Relaxed point defects in YWN3 (C2/c)

Each is one defect in a periodic cell, named by the atoms that it adds and removes. Nearby atoms may have rearranged, and its site needn't be the most stable one. Unless it was free, the lattice is the bulk crystal's, which may come from another functional.

Pd in place of one Y atom (N36PdW12Y11, charge -1), loosely relaxed in r2SCAN:
60
Lattice="0 -9.4843 0 -8.7443 0 -5.8033 7.7507 -4.7421 -5.823" pbc="T T T"
N -0.206 -5.671 -10.657
N -0.166 -12.029 -10.619
W 0.675 -10.477 -10.283
Y -1.555 -7.484 -10.173
Pd -1.561 -4.055 -10.171
N -2.953 -12.027 -9.726
N -2.916 -5.678 -9.677
N -0.42 -9.452 -9.072
N -3.825 -9.67 -8.354
N 1.67 -4.774 -8.323
N 4.513 -11.692 -7.916
N 4.24 -8.436 -7.848
N -1.012 -7.044 -7.82
N -1.208 -3.719 -7.558
W 5.123 -13.324 -7.49
W -0.323 -8.628 -7.382
Y 2.818 -10.36 -7.271
Y 2.821 -6.68 -7.274
Y -2.633 -5.51 -7.333
W -5.857 -3.911 -7.339
Y -2.605 -11.466 -7.241
W -5.002 -8.651 -7.185
W 0.516 -3.842 -7.054
N -4.268 -7.067 -6.822
N 1.4 -8.433 -6.703
N -4.134 -3.676 -6.688
N 1.122 -11.693 -6.631
N -1.529 -9.526 -6.168
N -7.04 -4.934 -6.176
N 3.963 -4.767 -6.221
N 6.059 -9.451 -5.468
N -5.028 -9.37 -5.448
N 0.649 -4.682 -5.366
N -2.368 -5.738 -4.966
N 3.206 -10.616 -4.913
N 3.405 -7.144 -4.882
N -2.163 -2.437 -4.854
W -1.473 -10.322 -4.459
W 4.08 -5.529 -4.521
Y 1.728 -8.646 -4.362
Y -3.803 -7.497 -4.434
Y -3.849 -3.906 -4.365
W 4.952 -10.474 -4.262
W -0.649 -5.578 -4.264
Y 1.683 -2.755 -4.288
W -6.202 -0.791 -4.2
N 0.043 -7.175 -3.865
N -5.528 -2.41 -3.851
N 0.243 -10.479 -3.75
N -5.332 -5.879 -3.8
N -2.768 -9.432 -3.348
N 2.902 -4.641 -3.264
N -0.591 -4.78 -2.558
N 2.023 -8.422 -2.042
N 2.146 -2.33 -1.903
Y 0.492 -6.721 -1.486
Y 0.521 -0.765 -1.382
W -1.791 -3.887 -1.337
N -0.902 -8.456 -1.168
N -1.101 -2.303 -0.897

Pd in place of one Y atom (N36PdW12Y11, charge +3), loosely relaxed in r2SCAN:
60
Lattice="0 -9.4843 0 -8.7443 0 -5.8033 7.7507 -4.7421 -5.823" pbc="T T T"
N -0.026 -5.674 -10.866
N 0.047 -11.811 -10.803
W 0.737 -10.237 -10.334
Y -1.475 -13.469 -10.21
N -3.375 -12.177 -9.738
Pd -1.651 -7.557 -9.692
N -2.936 -5.872 -9.694
N -0.531 -9.355 -9.107
N 1.719 -4.629 -8.467
N -3.819 -9.734 -8.3
N 4.342 -8.398 -7.863
N -1.257 -3.722 -7.902
N -0.916 -6.86 -7.846
N 4.87 -11.201 -7.512
W -0.336 -8.527 -7.425
W -5.78 -3.863 -7.445
W 5.25 -13.094 -7.332
Y 2.618 -10.339 -7.286
Y 2.79 -6.588 -7.319
Y -2.71 -5.556 -7.332
Y -2.528 -11.417 -7.202
W -4.987 -8.69 -7.182
W 0.454 -3.879 -7.231
N 1.397 -8.422 -6.782
N -4.355 -7.064 -6.792
N -4.071 -3.657 -6.756
N 0.987 -11.739 -6.705
N -6.967 -4.745 -6.222
N 4.089 -4.659 -6.243
N -1.493 -9.37 -6.145
N 0.576 -4.791 -5.574
N -4.87 -9.45 -5.488
N 6.424 -8.453 -5.531
N 5.898 -9.589 -5.388
N 3.375 -7.135 -5.033
N 2.994 -10.561 -4.932
N -2.381 -5.739 -4.95
N -2.252 -2.24 -4.861
Y -3.912 -7.449 -4.5
W 4.097 -5.583 -4.546
Y -3.871 -3.806 -4.451
W -1.524 -10.149 -4.432
Y 1.673 -8.62 -4.433
Y 1.535 -2.805 -4.367
W -0.64 -5.601 -4.336
W -6.122 -0.819 -4.29
W 4.667 -10.568 -4.132
N 0.159 -10.48 -3.753
N 0.015 -7.181 -3.832
N -5.308 -5.746 -3.784
N -5.499 -2.424 -3.759
N 2.863 -4.793 -3.275
N -2.664 -9.09 -3.214
N -0.508 -4.673 -2.646
N 2.042 -8.541 -2.09
N 2.262 -2.289 -2.132
Y 0.845 -6.69 -1.558
W -2.042 -4.691 -1.569
Y 0.687 -0.84 -1.483
N -0.799 -8.496 -0.96

Pd in place of one Y atom (N36PdW12Y11, charge -3), loosely relaxed in r2SCAN:
60
Lattice="0 -9.4843 0 -8.7443 0 -5.8033 7.7507 -4.7421 -5.823" pbc="T T T"
N -0.009 -5.627 -10.809
N 0.091 -11.882 -10.706
W 0.784 -10.303 -10.256
Y -1.508 -13.442 -10.161
N -3.052 -11.809 -9.638
N -3.01 -5.687 -9.556
N -0.341 -9.541 -8.94
N 1.711 -4.791 -8.351
N -3.866 -9.563 -8.274
N 4.205 -8.501 -7.872
N 4.515 -11.832 -7.815
N -1.202 -3.712 -7.813
N -0.762 -6.902 -7.488
W 5.2 -13.423 -7.404
W -5.801 -3.873 -7.375
Y -2.62 -11.409 -7.276
Y 2.854 -10.358 -7.262
W -0.289 -8.603 -7.318
Y 2.749 -6.76 -7.257
Y -2.6 -5.643 -7.291
W -5.02 -8.626 -7.106
W 0.507 -3.928 -7.125
N 1.209 -11.83 -6.696
N 1.441 -8.567 -6.656
N -4.319 -7.025 -6.706
N -4.071 -3.682 -6.725
N -6.98 -4.786 -6.177
N 3.952 -4.786 -6.193
N -1.509 -9.527 -6.105
N 6.106 -9.453 -5.607
N -4.864 -9.439 -5.409
N 0.611 -4.721 -5.417
N 3.222 -10.517 -4.912
N 3.191 -7.147 -4.941
N -2.364 -5.77 -4.902
N -2.108 -2.497 -4.917
Pd 5.989 -7.58 -4.681
W 4.031 -5.612 -4.511
W -1.429 -10.394 -4.439
Y -3.763 -7.531 -4.356
Y -3.832 -3.91 -4.39
Y 1.763 -2.779 -4.363
W 4.955 -10.238 -4.265
Y 1.706 -8.669 -4.318
W -0.64 -5.594 -4.234
W -6.116 -0.856 -4.239
N 0.323 -10.534 -3.838
N 0.032 -7.183 -3.755
N -5.227 -5.808 -3.783
N -5.513 -2.506 -3.826
N -2.655 -9.42 -3.312
N 2.877 -4.667 -3.277
N -0.577 -4.713 -2.584
N 1.997 -8.425 -1.983
N 2.256 -2.28 -2.004
N -1.361 -1.978 -1.519
Y 0.532 -6.653 -1.411
W -1.807 -3.714 -1.429
Y 0.571 -0.862 -1.415
N -0.852 -8.438 -0.872

Pd in place of one Y atom (N36PdW12Y11, charge -2, atomic moments summing to 0.9 μB), loosely relaxed in r2SCAN:
60
Lattice="0 -9.4843 0 -8.7443 0 -5.8033 7.7507 -4.7421 -5.823" pbc="T T T"
N 0.02 -5.595 -10.801
N 0.078 -11.865 -10.727
W 0.776 -10.293 -10.258
Y -1.501 -13.434 -10.173
N -3.148 -11.89 -9.629
N -3.005 -5.707 -9.586
N -0.353 -9.533 -8.942
N 1.746 -4.743 -8.371
N -3.826 -9.518 -8.348
N 4.239 -8.496 -7.89
N 4.521 -11.8 -7.834
N -1.203 -3.701 -7.834
N -0.751 -6.871 -7.528
W 5.18 -13.393 -7.378
W -5.803 -3.865 -7.372
Y -2.611 -11.4 -7.286
Y 2.824 -10.359 -7.283
W -0.283 -8.57 -7.332
Y 2.778 -6.74 -7.266
Y -2.597 -5.622 -7.293
W 0.509 -3.918 -7.151
W -5.001 -8.619 -7.137
N 1.173 -11.815 -6.684
N 1.45 -8.538 -6.663
N -4.322 -7.015 -6.731
N -4.069 -3.675 -6.737
N -6.984 -4.755 -6.165
N 3.934 -4.749 -6.156
N -1.522 -9.459 -6.112
N 6.05 -9.549 -5.627
N 0.612 -4.748 -5.458
N -4.833 -9.443 -5.449
N 3.164 -10.547 -4.906
N 3.264 -7.171 -4.923
N -2.361 -5.763 -4.913
N -2.121 -2.457 -4.932
Pd 6.095 -7.569 -4.747
W -1.453 -10.35 -4.461
W 4.016 -5.595 -4.483
Y -3.761 -7.531 -4.36
Y -3.835 -3.901 -4.401
Y 1.702 -2.803 -4.352
W 4.897 -10.315 -4.275
Y 1.699 -8.67 -4.328
W -0.631 -5.604 -4.263
W -6.083 -0.833 -4.247
N 0.266 -10.54 -3.788
N 0.017 -7.198 -3.772
N -5.232 -5.809 -3.792
N -5.494 -2.483 -3.808
N 2.836 -4.697 -3.26
N -2.665 -9.475 -3.244
N -0.525 -4.686 -2.621
N 2.006 -8.438 -1.99
N 2.259 -2.273 -2.016
Y 0.569 -6.664 -1.424
W -1.787 -3.829 -1.42
Y 0.568 -0.876 -1.398
N -1.321 -2.118 -1.05
N -0.857 -8.437 -0.884

Pd in place of one Y atom (N36PdW12Y11, atomic moments summing to 0.9 μB), loosely relaxed in r2SCAN:
60
Lattice="0 -9.4843 0 -8.7443 0 -5.8033 7.7507 -4.7421 -5.823" pbc="T T T"
N -0.206 -5.634 -10.665
N -0.151 -11.998 -10.614
W 0.694 -10.447 -10.275
Y -1.558 -7.467 -10.181
Pd -1.562 -3.987 -10.179
N -2.975 -11.995 -9.746
N -2.918 -5.635 -9.686
N -0.408 -9.43 -9.073
N -3.835 -9.647 -8.371
N 1.723 -4.731 -8.347
N 4.534 -11.72 -7.872
N 4.236 -8.428 -7.863
N -1.003 -7.018 -7.832
N -1.221 -3.725 -7.814
W 5.139 -13.338 -7.41
W -0.326 -8.605 -7.38
W -5.859 -3.902 -7.355
Y -2.603 -11.451 -7.281
Y 2.814 -10.351 -7.277
Y 2.817 -6.675 -7.279
Y -2.647 -5.52 -7.318
W -5.006 -8.642 -7.181
W 0.49 -3.856 -7.144
N -4.277 -7.059 -6.808
N 1.093 -11.719 -6.686
N 1.397 -8.424 -6.7
N -4.129 -3.669 -6.717
N -1.54 -9.491 -6.163
N -7.035 -4.91 -6.168
N 3.898 -4.726 -6.21
N 6.041 -9.429 -5.48
N 0.572 -4.701 -5.457
N -4.994 -9.383 -5.45
N -2.379 -5.736 -4.951
N 3.182 -10.605 -4.927
N 3.419 -7.135 -4.881
N -2.136 -2.442 -4.906
W -1.467 -10.324 -4.47
W 4.065 -5.512 -4.519
Y 1.721 -8.627 -4.357
Y -3.782 -7.513 -4.403
Y -3.848 -3.886 -4.381
W 4.927 -10.443 -4.282
W -0.661 -5.581 -4.264
Y 1.656 -2.772 -4.332
W -6.192 -0.772 -4.214
N -5.546 -2.397 -3.857
N 0.249 -10.477 -3.777
N 0.01 -7.182 -3.824
N -5.314 -5.865 -3.798
N -2.697 -9.449 -3.27
N 2.864 -4.651 -3.277
N -0.586 -4.745 -2.574
N 2.011 -8.415 -2.024
N 2.151 -2.321 -1.924
Y 0.482 -6.706 -1.456
W -1.794 -3.863 -1.352
Y 0.527 -0.776 -1.412
N -0.897 -8.463 -0.928
N -1.119 -2.274 -0.9

Pd in place of one Y atom (N36PdW12Y11, charge +2, atomic moments summing to 0.7 μB), loosely relaxed in r2SCAN:
60
Lattice="0 -9.4843 0 -8.7443 0 -5.8033 7.7507 -4.7421 -5.823" pbc="T T T"
N -0.028 -5.651 -10.868
N 0.049 -11.826 -10.774
W 0.74 -10.244 -10.335
Y -1.5 -13.451 -10.202
N -3.424 -12.213 -9.706
Pd -1.662 -7.558 -9.669
N -2.939 -5.886 -9.711
N -0.502 -9.318 -9.125
N 1.706 -4.654 -8.458
N -3.822 -9.72 -8.352
N -1.263 -3.702 -7.887
N 4.307 -8.418 -7.841
N -0.914 -6.847 -7.823
N 4.89 -11.201 -7.46
W -0.335 -8.517 -7.429
W -5.787 -3.867 -7.439
W 5.256 -13.071 -7.337
Y 2.642 -10.326 -7.285
Y 2.797 -6.61 -7.324
Y -2.712 -5.558 -7.343
Y -2.591 -11.415 -7.203
W -4.985 -8.699 -7.209
W 0.451 -3.879 -7.221
N 1.396 -8.419 -6.775
N -4.333 -7.082 -6.811
N 1.017 -11.746 -6.717
N -4.084 -3.668 -6.732
N 4.095 -4.641 -6.254
N -1.504 -9.373 -6.162
N -6.966 -4.777 -6.232
N 6.438 -8.472 -5.586
N 0.564 -4.766 -5.55
N -4.87 -9.464 -5.512
N 6.046 -9.764 -5.386
N 3.349 -7.099 -5.04
N -2.385 -5.743 -4.96
N 3 -10.544 -4.939
N -2.279 -2.224 -4.852
W 4.1 -5.561 -4.556
Y -3.91 -7.454 -4.531
W -1.527 -10.139 -4.442
Y 1.686 -8.608 -4.431
Y -3.862 -3.822 -4.425
Y 1.567 -2.786 -4.364
W -0.649 -5.598 -4.327
W -6.126 -0.82 -4.295
W 4.707 -10.57 -4.191
N 0.158 -10.475 -3.761
N 0.011 -7.18 -3.834
N -5.299 -5.762 -3.785
N -5.509 -2.436 -3.786
N 2.875 -4.766 -3.28
N -2.657 -9.062 -3.237
N -0.529 -4.694 -2.631
N 2.032 -8.528 -2.085
N 2.244 -2.293 -2.108
Y 0.681 -10.307 -1.482
Y 0.772 -6.692 -1.528
W -2.021 -4.636 -1.491
N -0.792 -8.481 -0.955

Pd in place of one Y atom (N36PdW12Y11, charge +1), loosely relaxed in r2SCAN:
60
Lattice="0 -9.4843 0 -8.7443 0 -5.8033 7.7507 -4.7421 -5.823" pbc="T T T"
N -0.196 -5.69 -10.681
W 0.834 -10.433 -10.275
Y -1.55 -13.237 -10.177
Pd -1.585 -7.058 -10.22
N -2.93 -5.669 -9.684
N -3.385 -12.041 -9.585
N -0.343 -9.877 -8.855
N -3.831 -9.556 -8.381
N 1.719 -4.75 -8.396
N -1.098 -7.125 -8.201
N 4.472 -11.766 -7.85
N 4.318 -8.406 -7.795
N -1.218 -3.699 -7.833
W -0.394 -8.666 -7.477
W 5.131 -13.344 -7.364
Y -2.676 -11.429 -7.258
Y 2.8 -10.305 -7.281
Y 2.822 -6.661 -7.277
Y -2.64 -5.606 -7.267
W -5.841 -3.909 -7.336
W -5.028 -8.656 -7.173
W 0.503 -3.875 -7.163
N 1.301 -8.375 -6.765
N -4.321 -7.067 -6.753
N 1.159 -11.775 -6.685
N -4.106 -3.732 -6.691
N 6.673 -7.04 -6.43
N -1.573 -9.384 -6.121
N -7.042 -4.79 -6.111
N 3.886 -4.715 -6.137
N 6.008 -9.741 -5.596
N -4.953 -9.498 -5.478
N 0.576 -4.749 -5.491
N -7.455 -7.316 -4.965
N -2.127 -2.42 -4.954
N 3.069 -10.499 -4.915
N 3.368 -7.175 -4.935
N -2.339 -5.783 -4.946
W -1.486 -10.309 -4.47
W 4.017 -5.586 -4.483
Y 1.629 -8.632 -4.39
Y -3.779 -7.554 -4.388
Y -3.758 -3.901 -4.354
W 4.796 -10.411 -4.254
Y 1.683 -2.802 -4.339
W -0.64 -5.562 -4.238
W -6.156 -0.857 -4.238
N 0.223 -10.517 -3.781
N 0.011 -7.154 -3.764
N -5.183 -5.773 -3.814
N -5.485 -2.439 -3.797
N -2.691 -9.497 -3.203
N 2.82 -4.767 -3.22
N -0.562 -4.656 -2.574
N 1.996 -8.466 -2.05
N 2.212 -2.316 -1.965
Y 0.581 -6.673 -1.468
Y 0.532 -0.837 -1.469
W -1.741 -3.897 -1.246
N -0.893 -8.41 -0.886

As in place of one W atom (AsN36W11Y12, charge +1), loosely relaxed in r2SCAN:
60
Lattice="0 -9.4843 0 -8.7443 0 -5.8033 7.7507 -4.7421 -5.823" pbc="T T T"
N -0.124 -5.709 -10.733
Y -1.57 -7.538 -10.24
Y -1.562 -13.297 -10.101
N -0.396 -11.209 -9.844
N -3.317 -11.968 -9.576
N -2.967 -5.755 -9.634
N -0.427 -9.749 -9.253
N -3.809 -9.48 -8.408
N 1.681 -4.725 -8.428
N -1.013 -7.247 -7.953
N 4.555 -11.763 -7.861
N 4.238 -8.428 -7.84
N -1.276 -3.764 -7.768
W -0.32 -8.824 -7.469
W 5.208 -13.35 -7.372
W -5.82 -3.942 -7.368
Y -2.754 -11.489 -7.251
Y 2.853 -10.361 -7.26
Y 2.778 -6.685 -7.275
Y -2.629 -5.666 -7.296
W -5.02 -8.622 -7.162
W 0.481 -3.848 -7.18
N 1.352 -8.502 -6.763
N 1.105 -11.723 -6.718
N -4.335 -7.049 -6.689
N -4.118 -3.774 -6.682
N -1.518 -9.542 -6.184
N -7.003 -4.952 -6.181
N 3.954 -4.725 -6.183
N -4.918 -9.484 -5.483
N 6.048 -9.496 -5.542
N 0.635 -4.737 -5.527
N 3.375 -7.177 -4.951
N -2.325 -5.795 -4.968
N 3.122 -10.508 -4.921
N -2.08 -2.476 -4.906
W -1.423 -10.363 -4.47
As -6.708 -5.556 -4.544
W 4.052 -5.583 -4.505
Y 1.7 -8.624 -4.373
Y -3.724 -7.561 -4.391
W 4.846 -10.351 -4.269
W -0.617 -5.566 -4.312
Y -3.766 -3.89 -4.343
Y 1.712 -2.799 -4.349
W -6.143 -0.872 -4.261
N 0.289 -10.514 -3.79
N 0.038 -7.153 -3.803
N -5.158 -5.778 -3.813
N -5.519 -2.488 -3.81
N 2.839 -4.727 -3.273
N -2.597 -9.47 -3.229
N -0.571 -4.69 -2.644
N 1.989 -8.389 -1.989
N 2.227 -2.336 -1.945
Y 0.461 -6.63 -1.557
W -1.785 -3.86 -1.375
Y 0.574 -0.825 -1.443
N -1.127 -2.266 -0.908
N -0.831 -8.39 -0.824

As in place of one W atom (AsN36W11Y12, charge +3), loosely relaxed in r2SCAN:
60
Lattice="0 -9.4843 0 -8.7443 0 -5.8033 7.7507 -4.7421 -5.823" pbc="T T T"
N -0.158 -5.68 -10.739
N 0.521 -12.055 -10.576
Y -1.646 -7.521 -10.143
Y -1.751 -3.947 -10.148
As 1.229 -9.274 -10.018
N -3.293 -11.903 -9.577
N -3.059 -5.731 -9.564
N -0.349 -9.275 -9.082
N -3.802 -9.395 -8.439
N 1.668 -4.957 -8.434
N 4.241 -8.432 -7.871
N -1.225 -3.677 -7.897
N -1.006 -6.922 -7.758
W 5.127 -13.327 -7.356
Y -2.7 -11.404 -7.281
W -0.374 -8.525 -7.32
W -5.879 -3.823 -7.282
Y 2.846 -10.333 -7.19
Y 2.855 -6.682 -7.199
Y -2.743 -5.543 -7.242
W 0.49 -3.948 -7.221
W -5.03 -8.661 -7.144
N 1.223 -11.852 -6.831
N 1.364 -8.406 -6.708
N -4.133 -3.661 -6.662
N -4.323 -7.114 -6.595
N 3.924 -4.615 -6.053
N -1.631 -9.324 -6.007
N -7.058 -4.627 -5.945
N 6.065 -9.503 -5.55
N -4.929 -9.649 -5.505
N 0.583 -4.739 -5.515
N 3.125 -10.474 -4.957
N -1.946 -2.492 -5.023
N 3.358 -7.135 -4.941
N -2.391 -5.714 -4.899
Y -3.364 -7.813 -4.552
W -1.383 -10.374 -4.446
W 3.957 -5.542 -4.405
Y -3.579 -3.775 -4.376
Y 1.729 -2.806 -4.374
W 4.845 -10.306 -4.286
Y 1.688 -8.57 -4.326
N -6.184 -7.36 -4.327
W -0.649 -5.529 -4.273
W -6.201 -1.001 -4.31
N -5.747 -2.77 -4
N 0.339 -10.486 -3.827
N -0.028 -7.125 -3.747
N -2.555 -9.64 -3.11
N 2.737 -4.77 -3.116
N -0.555 -4.622 -2.623
N -3.385 -7.118 -2.248
N 2.243 -2.223 -1.993
N 1.984 -8.357 -1.943
Y 0.532 -6.523 -1.502
Y 0.53 -0.793 -1.482
W -1.778 -3.821 -1.355
N -0.918 -8.256 -0.838
N -1.17 -2.224 -0.84

As in place of one W atom (AsN36W11Y12, atomic moments summing to 0.7 μB), loosely relaxed in r2SCAN:
60
Lattice="0 -9.4843 0 -8.7443 0 -5.8033 7.7507 -4.7421 -5.823" pbc="T T T"
N 0.067 -11.867 -10.703
N -0.117 -5.756 -10.735
As 0.85 -10.316 -10.268
Y -1.589 -13.409 -10.16
Y -1.524 -7.55 -10.202
N -3.238 -11.944 -9.61
N -2.999 -5.804 -9.6
N -0.324 -9.453 -9.169
N -3.806 -9.495 -8.382
N 1.688 -4.724 -8.383
N 4.499 -11.764 -7.841
N 4.247 -8.448 -7.838
N -1.019 -7.087 -7.846
N -1.255 -3.71 -7.825
W 5.164 -13.358 -7.382
W -0.307 -8.673 -7.434
Y -2.711 -11.454 -7.253
Y 2.818 -10.348 -7.263
Y 2.824 -6.675 -7.266
Y -2.675 -5.606 -7.266
W -5.864 -3.911 -7.321
W -5.023 -8.622 -7.158
W 0.47 -3.87 -7.15
N 1.119 -11.759 -6.69
N 1.383 -8.443 -6.73
N -4.371 -7.026 -6.702
N -4.137 -3.73 -6.686
N -1.514 -9.557 -6.198
N -7.046 -4.774 -6.078
N 3.951 -4.741 -6.14
N 6.058 -9.479 -5.497
N -4.939 -9.446 -5.464
N 0.568 -4.738 -5.481
N 3.124 -10.525 -4.909
N 3.368 -7.203 -4.926
N -2.38 -5.785 -4.921
N -2.137 -2.465 -4.905
W -1.462 -10.352 -4.484
W 4.021 -5.606 -4.459
Y 1.681 -8.636 -4.363
Y -3.821 -7.52 -4.357
W 4.847 -10.344 -4.26
W -0.658 -5.602 -4.26
Y -3.829 -3.903 -4.346
Y 1.697 -2.809 -4.333
W -6.146 -0.842 -4.236
N 0.253 -10.531 -3.797
N 0 -7.198 -3.815
N -5.281 -5.775 -3.782
N -5.468 -2.421 -3.784
N -2.658 -9.469 -3.24
N 2.808 -4.767 -3.212
N -0.567 -4.735 -2.586
N 1.995 -8.431 -2.012
N 2.226 -2.306 -1.99
Y 0.562 -6.643 -1.466
Y 0.559 -0.844 -1.461
W -1.782 -3.877 -1.351
N -0.868 -8.419 -0.884
N -1.126 -2.279 -0.899

As in place of one W atom (AsN36W11Y12, charge +2, atomic moments summing to 0.7 μB), loosely relaxed in r2SCAN:
60
Lattice="0 -9.4843 0 -8.7443 0 -5.8033 7.7507 -4.7421 -5.823" pbc="T T T"
N 0.426 -12.096 -10.679
N -0.159 -5.713 -10.74
Y -1.647 -13.377 -10.15
As 1.247 -9.321 -10.066
Y -1.643 -7.509 -10.147
N -3.261 -11.921 -9.591
N -3.03 -5.712 -9.56
N -0.332 -9.279 -9.111
N -3.773 -9.444 -8.426
N 1.682 -4.989 -8.408
N 4.352 -11.796 -7.989
N 4.25 -8.429 -7.866
N -1.205 -3.682 -7.863
N -1.008 -6.938 -7.775
W 5.133 -13.296 -7.365
W -0.342 -8.537 -7.358
Y -2.655 -11.406 -7.28
W -5.851 -3.791 -7.298
W -5.017 -8.687 -7.161
Y 2.891 -6.676 -7.176
Y -2.715 -5.564 -7.227
W 0.508 -3.958 -7.203
Y 2.826 -10.316 -7.148
N 1.237 -11.867 -6.775
N 1.387 -8.398 -6.713
N -4.308 -7.133 -6.664
N -4.108 -3.661 -6.664
N -1.579 -9.404 -6.111
N 3.949 -4.629 -6.07
N -7.048 -4.582 -5.987
N -4.941 -9.643 -5.501
N 6.05 -9.477 -5.525
N 0.535 -4.754 -5.498
N -1.983 -2.449 -4.979
N 3.116 -10.49 -4.93
N 3.375 -7.124 -4.92
N -2.433 -5.754 -4.85
W -1.421 -10.31 -4.464
Y -3.729 -7.732 -4.434
N -6.222 -7.382 -4.391
W 3.99 -5.524 -4.406
Y -3.582 -3.778 -4.368
Y 1.671 -2.803 -4.359
W 4.85 -10.326 -4.274
Y 1.691 -8.56 -4.324
W -6.203 -1.009 -4.302
W -0.674 -5.576 -4.238
N -5.734 -2.776 -4.03
N 0.293 -10.458 -3.817
N -0.001 -7.149 -3.733
N -2.633 -9.544 -3.159
N 2.754 -4.74 -3.131
N -0.545 -4.651 -2.597
N 2.005 -8.392 -1.985
N 2.261 -2.192 -2.015
Y 0.541 -10.274 -1.482
Y 0.631 -6.545 -1.435
W -1.77 -3.83 -1.35
N -0.906 -8.26 -0.862
N -1.164 -2.223 -0.865

As in place of one W atom (AsN96W31Y32, charge -1), loosely relaxed in r2SCAN:
160
Lattice="8.7443 -9.4843 5.8033 -8.7443 -9.4843 -5.8033 13.249 0 -5.8296" pbc="T T T"
N 5.384 -10.518 -10.747
Y 4.004 -8.564 -10.192
N 2.51 -10.513 -9.609
N -0.428 -9.465 -9.049
N 7.2 -9.481 -8.401
N 9.751 -13.175 -7.85
N 9.995 -7.013 -7.851
N 4.496 -11.766 -7.827
N 4.258 -8.437 -7.82
N 9.76 -3.689 -7.835
W 5.148 -13.363 -7.369
W -0.342 -8.612 -7.37
W 10.654 -8.609 -7.395
Y 8.321 -15.06 -7.277
Y 8.314 -11.422 -7.282
Y 2.821 -10.314 -7.277
Y 2.819 -6.685 -7.275
Y 8.311 -5.584 -7.291
W 5.983 -8.615 -7.171
N 6.873 -13.178 -6.713
N 1.147 -11.762 -6.703
N 1.381 -8.436 -6.706
N 6.638 -7.024 -6.698
N 6.902 -3.686 -6.73
N 9.453 -9.485 -6.158
N 3.991 -4.786 -6.193
N 3.937 -14.218 -6.125
N -1.549 -9.488 -6.148
N 11.551 -14.209 -5.505
N -4.932 -9.477 -5.488
N 6.072 -9.479 -5.496
N 11.57 -4.731 -5.497
N 14.345 -16.638 -4.969
N 14.146 -10.496 -4.951
N 8.619 -15.258 -4.931
N -2.128 -11.928 -4.923
N 8.866 -11.938 -4.938
N 3.132 -10.515 -4.923
N 3.378 -7.196 -4.925
N 14.367 -7.188 -4.939
N 8.636 -5.777 -4.923
N 8.882 -2.445 -4.927
As 15.076 -15.142 -4.481
W 9.544 -10.35 -4.483
W -1.468 -10.333 -4.465
W 4.05 -5.598 -4.494
W 15.026 -5.592 -4.484
W 9.538 -0.847 -4.472
Y 7.182 -17.007 -4.362
W 4.009 -15.08 -4.443
Y 7.182 -13.377 -4.367
Y 12.774 -12.308 -4.409
Y 1.693 -8.633 -4.367
Y 12.687 -8.643 -4.386
Y -3.877 -7.504 -4.358
Y 7.201 -7.536 -4.368
Y 7.203 -3.89 -4.379
Y 12.687 -2.775 -4.374
W 10.348 -15.075 -4.269
Y 1.707 -12.284 -4.338
W -6.145 -10.334 -4.254
W 4.855 -10.336 -4.266
W -0.656 -5.598 -4.256
W 10.358 -5.597 -4.264
N 11.001 -16.67 -3.81
N 5.74 -15.257 -3.793
N -5.486 -11.931 -3.8
N 5.503 -11.935 -3.802
N 0.256 -10.516 -3.805
N 11.268 -10.543 -3.83
N 0.013 -7.191 -3.802
N 11.014 -7.195 -3.811
N 5.766 -5.777 -3.81
N 5.522 -2.452 -3.814
N 13.957 -14.189 -3.337
N 8.334 -9.479 -3.251
N 2.836 -4.719 -3.264
N 2.797 -14.247 -3.196
N -2.686 -9.471 -3.238
N 13.814 -4.73 -3.249
N -0.553 -14.218 -2.574
N 10.435 -14.227 -2.586
N 4.947 -9.475 -2.589
N 15.948 -9.446 -2.596
N -0.555 -4.743 -2.578
N 10.449 -4.742 -2.583
N 13.254 -11.797 -2.066
N 7.739 -16.5 -2.018
N 7.493 -13.176 -2.023
N 2.229 -11.774 -2.005
N 2.009 -8.426 -2.024
N 13.001 -8.444 -2.038
N 7.753 -7.031 -2.021
N 18.744 -7.014 -2.04
N 7.514 -3.693 -2.028
N 2.25 -2.283 -2.023
W 13.951 -13.39 -1.636
W 8.413 -8.629 -1.571
W 19.406 -8.611 -1.583
W 2.914 -3.878 -1.576
W 2.877 -13.376 -1.498
Y 6.044 -11.43 -1.451
Y 17.079 -11.407 -1.474
Y 11.583 -10.351 -1.487
Y 0.575 -10.322 -1.463
Y 0.566 -6.679 -1.458
Y 11.57 -6.688 -1.461
Y 6.081 -5.574 -1.465
Y 6.076 -1.938 -1.468
W 3.726 -18.109 -1.364
Y 0.616 -16.143 -1.387
Y 6.049 -15.061 -1.449
W -1.772 -13.355 -1.354
W 9.218 -13.36 -1.364
W 3.735 -8.598 -1.365
W 14.724 -8.603 -1.369
W 9.236 -3.873 -1.354
W -1.77 -3.875 -1.347
N 4.373 -16.509 -0.907
N 4.616 -13.188 -0.881
N -1.109 -11.761 -0.904
N 9.886 -11.768 -0.908
N 10.136 -8.451 -0.911
N -0.873 -8.428 -0.899
N 4.391 -7.002 -0.909
N 15.368 -7.003 -0.906
N 4.635 -3.691 -0.908
N -1.111 -2.279 -0.892
N 7.196 -9.494 -0.342
N 18.194 -9.475 -0.348
N 1.704 -4.742 -0.338
N 1.714 -14.189 -0.224
N 9.302 -14.213 0.315
N 14.814 -9.469 0.305
N 3.831 -9.446 0.314
N 9.317 -4.735 0.321
N 6.365 -15.268 0.894
N 6.608 -11.938 0.892
N 11.88 -10.528 0.868
N 12.113 -7.195 0.882
N 6.381 -5.771 0.882
W 7.273 -10.345 1.34
Y 10.431 -12.273 1.438
Y 10.434 -8.638 1.438
Y 4.951 -7.52 1.446
Y 4.94 -3.888 1.442
Y 4.898 -13.384 1.461
W 13.602 -10.343 1.532
W 2.615 -10.298 1.551
W 8.106 -5.601 1.557
N 3.467 -15.225 2.029
N 3.285 -11.877 2.022
N 8.997 -10.527 2.003
N 8.755 -7.199 1.999
N 3.5 -5.774 2.009
N 6.062 -9.47 2.567
N 13.69 -9.489 3.21
N 10.754 -8.457 3.771
Y 9.31 -10.317 4.347
N 7.879 -8.441 4.894
